Relaxed structures: Ge0.875Sn0.125/Si0.34375Ge0.65625 on Ge(001)

Each layer is strained to the substrate's lattice, and an alloy is one quasirandom cell.

A superlattice of the two layers (Ge76Si15Sn5), relaxed in r2SCAN:
96
Lattice="7.9903 0 0 0 7.9903 0 0 0 34.0944" pbc="T T T"
Ge 7.971 4.001 0.729
Ge 7.979 7.977 0.736
Ge 4.016 4.002 0.791
Ge 4.011 7.976 0.797
Ge 1.976 4.021 2.133
Ge 6.017 4.007 2.212
Ge 1.978 7.959 2.172
Ge 6.018 7.968 2.211
Ge 1.913 2.018 3.498
Ge 6.083 1.992 3.601
Ge 2.001 5.963 3.618
Ge 5.994 5.987 3.672
Ge 0.053 2.015 5.049
Sn 3.949 2.01 5.059
Ge 0.027 5.971 5.056
Ge 3.973 5.963 5.099
Ge 0.105 7.981 6.43
Ge 0.027 4.003 6.518
Ge 3.871 7.908 6.548
Ge 3.978 4.056 6.634
Sn 6.019 0.051 7.946
Ge 1.966 4.027 8.041
Ge 6.032 3.968 7.962
Ge 1.95 7.95 8.031
Ge 1.915 1.994 9.41
Ge 6.088 2.094 9.487
Ge 1.972 5.99 9.535
Sn 5.991 5.922 9.629
Ge 0.029 2.021 10.971
Sn 3.98 2.015 10.975
Ge 0.106 5.983 11.076
Ge 3.869 5.979 11.095
Ge 0.026 0.011 12.429
Ge 0.048 3.995 12.46
Ge 3.968 7.934 12.536
Ge 3.946 4.054 12.567
Ge 1.962 0 13.939
Ge 6.024 4.029 13.875
Ge 6.026 7.96 13.876
Ge 1.962 4.001 13.971
Ge 6.074 2.001 15.247
Ge 1.911 1.997 15.338
Ge 1.976 5.999 15.39
Ge 6.014 5.992 15.354
Sn 4.019 2.003 16.808
Ge 7.962 2.006 16.79
Ge 4.007 5.993 16.794
Ge 7.978 5.991 16.806
Ge 7.974 0 18.205
Ge 7.956 4.003 18.239
Ge 4.028 4.089 18.322
Ge 4.009 7.901 18.302
Ge 1.968 7.954 19.649
Ge 1.976 4.032 19.672
Si 6.013 4.037 19.674
Ge 6.022 7.951 19.682
Ge 6.025 2.03 21.038
Si 1.968 6.004 21.045
Si 6.026 5.965 21.039
Ge 1.968 1.986 21.053
Ge 4 1.974 22.431
Ge 0.001 5.988 22.432
Ge 3.998 6.017 22.364
Si 7.989 2.001 22.454
Si 7.964 0.016 23.777
Si 0.028 3.978 23.785
Ge 3.967 4.013 23.791
Si 4.025 7.973 23.784
Si 1.97 4.019 25.145
Ge 6.023 4.019 25.144
Ge 1.998 7.965 25.122
Si 5.997 7.964 25.119
Ge 1.997 2.025 26.505
Ge 5.996 1.964 26.5
Si 1.99 5.967 26.491
Si 6.003 6.022 26.487
Ge 3.999 5.987 27.846
Ge 3.999 2.002 27.91
Ge 7.989 1.995 27.921
Ge 7.989 5.994 27.857
Ge 4.029 4.007 29.312
Ge 7.96 4.014 29.312
Ge 0.012 7.971 29.3
Ge 3.987 7.977 29.287
Ge 2 4.021 30.706
Si 5.995 4.02 30.705
Ge 2.003 7.96 30.721
Ge 5.991 7.961 30.692
Si 5.984 5.969 32.043
Ge 1.974 1.999 32.115
Ge 6.021 2.018 32.075
Si 2.009 5.986 32.087
Ge 4.012 5.986 33.443
Ge 7.977 5.988 33.393
Ge 4.01 1.996 33.491
Si 7.979 1.995 33.485
